Relaxed structures: Pnma GeSe(100) on P42/mnm TiO2(100)

3 cells of GeSe(100) on 4 of TiO2(100), with [001] along [010]; the film is strained by +4.2% and +0.4% in the plane and −0.8% along its normal. The learned potential PET-MAD placed the film on the substrate, for up to three pairs of terminations. DFT then relaxed up to 6 Å on each side of the interface, with the rest of the substrate held and the rest of the film rigid, and the same atoms of each slab alone.

The interface (30 Ge, 64 O, 30 Se and 32 Ti atoms), relaxed in r2SCAN+rVV10:
156
Lattice="0 4.5875 0 -11.8296 0 0 0 0 60.48" pbc="T T F"
O -8.874 1.715 7.683
O -5.917 1.715 7.683
O -2.959 1.715 7.683
O -0.002 1.715 7.683
Ti -10.354 2.211 8.658
Ti -7.397 2.211 8.658
Ti -4.44 2.211 8.658
Ti -1.482 2.211 8.658
O -11.827 3.413 9.44
O -8.87 3.413 9.44
O -5.912 3.413 9.44
O -2.955 3.413 9.44
O -10.35 1.005 10.026
O -7.393 1.005 10.026
O -4.435 1.005 10.026
O -1.478 1.005 10.026
Ti -8.882 4.555 10.899
Ti -5.925 4.555 10.899
Ti -2.967 4.555 10.899
Ti -0.01 4.555 10.899
O -10.352 3.74 11.794
O -7.394 3.74 11.794
O -4.437 3.74 11.794
O -1.479 3.74 11.794
O -8.872 1.45 12.308
O -5.914 1.45 12.308
O -2.957 1.45 12.308
O 0 1.45 12.308
Ti -10.351 2.294 13.213
Ti -7.394 2.294 13.213
Ti -4.436 2.294 13.213
Ti -1.479 2.294 13.213
O -8.872 3.192 14.111
O -5.915 3.192 14.111
O -2.957 3.192 14.111
O 0 3.192 14.111
O -10.351 0.898 14.609
O -7.394 0.898 14.609
O -4.436 0.898 14.609
O -1.479 0.898 14.609
Ti -8.872 0 15.507
Ti -5.915 0 15.507
Ti -2.957 0 15.507
Ti 0 0 15.507
O -10.351 3.689 16.405
O -7.394 3.689 16.405
O -4.436 3.689 16.405
O -1.479 3.689 16.405
O -8.872 1.396 16.902
O -5.915 1.396 16.902
O -2.957 1.396 16.902
O 0 1.396 16.902
Ti -10.351 2.294 17.8
Ti -7.394 2.294 17.8
Ti -4.436 2.294 17.8
Ti -1.479 2.294 17.8
O -8.872 3.192 18.698
O -5.915 3.192 18.698
O -2.957 3.192 18.698
O 0 3.192 18.698
O -10.351 0.898 19.196
O -7.394 0.898 19.196
O -4.436 0.898 19.196
O -1.479 0.898 19.196
Ti -8.872 0 20.094
Ti -5.915 0 20.094
Ti -2.957 0 20.094
Ti 0 0 20.094
O -10.352 3.731 20.997
O -7.394 3.727 20.994
O -4.435 3.73 20.996
O -1.479 3.733 20.998
O -8.874 1.432 21.518
O -5.913 1.431 21.518
O -2.957 1.438 21.518
O -0.001 1.438 21.517
Ti -10.354 2.272 22.403
Ti -7.394 2.27 22.396
Ti -4.433 2.272 22.401
Ti -1.478 2.275 22.408
O -8.872 3.307 23.26
O -5.915 3.307 23.258
O -2.956 3.31 23.277
O -0.001 3.31 23.279
O -10.353 1.116 23.866
O -7.394 1.116 23.865
O -4.434 1.116 23.866
O -1.478 1.114 23.862
Ti -11.825 4.523 24.648
Ti -8.866 4.513 24.63
Ti -5.92 4.512 24.629
Ti -2.963 4.522 24.646
O -10.34 3.995 25.612
O -7.393 3.97 25.596
O -4.446 3.989 25.608
O -1.48 4.029 25.637
Ge -9.431 3.419 28.396
Ge -5.499 3.423 28.395
Ge -1.55 3.399 28.397
Se -11.414 0.527 28.552
Se -7.466 0.55 28.588
Se -3.513 0.53 28.558
Se -9.443 2.841 30.859
Se -5.482 2.842 30.856
Se -1.547 2.835 30.874
Ge -11.41 1.144 31.022
Ge -3.512 1.145 31.027
Ge -7.461 1.161 31.046
Ge -9.449 0.084 33.78
Ge -5.506 0.084 33.78
Ge -1.562 0.084 33.78
Se -11.42 2.999 34.047
Se -7.477 2.999 34.047
Se -3.534 2.999 34.047
Se -9.449 0.705 36.251
Se -5.506 0.705 36.251
Se -1.562 0.705 36.251
Ge -11.421 2.377 36.519
Ge -7.478 2.377 36.519
Ge -3.534 2.377 36.519
Ge -9.449 3.47 39.188
Ge -5.506 3.47 39.188
Ge -1.562 3.47 39.188
Se -11.421 0.555 39.457
Se -7.477 0.555 39.457
Se -3.534 0.555 39.457
Se -9.45 2.849 41.66
Se -5.506 2.849 41.66
Se -1.563 2.849 41.66
Ge -11.421 1.176 41.928
Ge -7.478 1.176 41.928
Ge -3.535 1.176 41.928
Ge -9.449 0.084 44.597
Ge -5.506 0.084 44.597
Ge -1.562 0.084 44.597
Se -11.42 2.999 44.865
Se -7.477 2.999 44.865
Se -3.534 2.999 44.865
Se -9.449 0.705 47.068
Se -5.506 0.705 47.068
Se -1.562 0.705 47.068
Ge -11.421 2.377 47.336
Ge -7.478 2.377 47.336
Ge -3.534 2.377 47.336
Ge -9.452 3.478 50.132
Ge -5.509 3.478 50.132
Ge -1.566 3.478 50.132
Se -11.423 0.57 50.346
Se -7.48 0.57 50.346
Se -3.537 0.57 50.346
Se -9.452 2.857 52.586
Se -5.509 2.857 52.586
Se -1.566 2.857 52.586
Ge -11.427 1.164 52.794
Ge -7.484 1.164 52.794
Ge -3.541 1.164 52.794

The strained slab of Pnma GeSe(100) alone (30 Ge and 30 Se atoms), relaxed in r2SCAN+rVV10:
60
Lattice="0 4.5875 0 -11.8296 0 0 0 0 38.4" pbc="T T F"
Ge -9.46 3.402 7.001
Ge -5.517 3.401 7.001
Ge -1.574 3.402 7.002
Se -11.432 0.503 7.191
Se -7.489 0.503 7.191
Se -3.546 0.502 7.192
Se -9.46 2.805 9.447
Se -5.517 2.805 9.447
Se -1.574 2.804 9.448
Ge -11.431 1.117 9.656
Ge -7.489 1.117 9.656
Ge -3.546 1.116 9.657
Ge -9.461 0.034 12.424
Ge -5.518 0.034 12.424
Ge -1.574 0.034 12.424
Se -11.432 2.949 12.691
Se -7.489 2.949 12.691
Se -3.546 2.949 12.691
Se -9.461 0.655 14.895
Se -5.518 0.655 14.895
Se -1.574 0.655 14.895
Ge -11.433 2.327 15.163
Ge -7.489 2.327 15.163
Ge -3.546 2.327 15.163
Ge -9.461 3.42 17.832
Ge -5.518 3.42 17.832
Ge -1.574 3.42 17.832
Se -11.432 0.505 18.101
Se -7.489 0.505 18.101
Se -3.546 0.505 18.101
Se -9.461 2.798 20.303
Se -5.518 2.798 20.303
Se -1.575 2.798 20.303
Ge -11.433 1.126 20.572
Ge -7.49 1.126 20.572
Ge -3.547 1.126 20.572
Ge -9.461 0.034 23.241
Ge -5.518 0.034 23.241
Ge -1.574 0.034 23.241
Se -11.432 2.949 23.509
Se -7.489 2.949 23.509
Se -3.546 2.949 23.509
Se -9.461 0.655 25.712
Se -5.518 0.655 25.712
Se -1.574 0.655 25.712
Ge -11.433 2.327 25.98
Ge -7.489 2.327 25.98
Ge -3.546 2.327 25.98
Ge -9.464 3.428 28.776
Ge -5.521 3.428 28.776
Ge -1.578 3.428 28.776
Se -11.435 0.52 28.99
Se -7.492 0.52 28.99
Se -3.549 0.52 28.99
Se -9.464 2.806 31.229
Se -5.521 2.806 31.229
Se -1.578 2.806 31.229
Ge -11.439 1.113 31.438
Ge -7.496 1.113 31.438
Ge -3.552 1.113 31.438
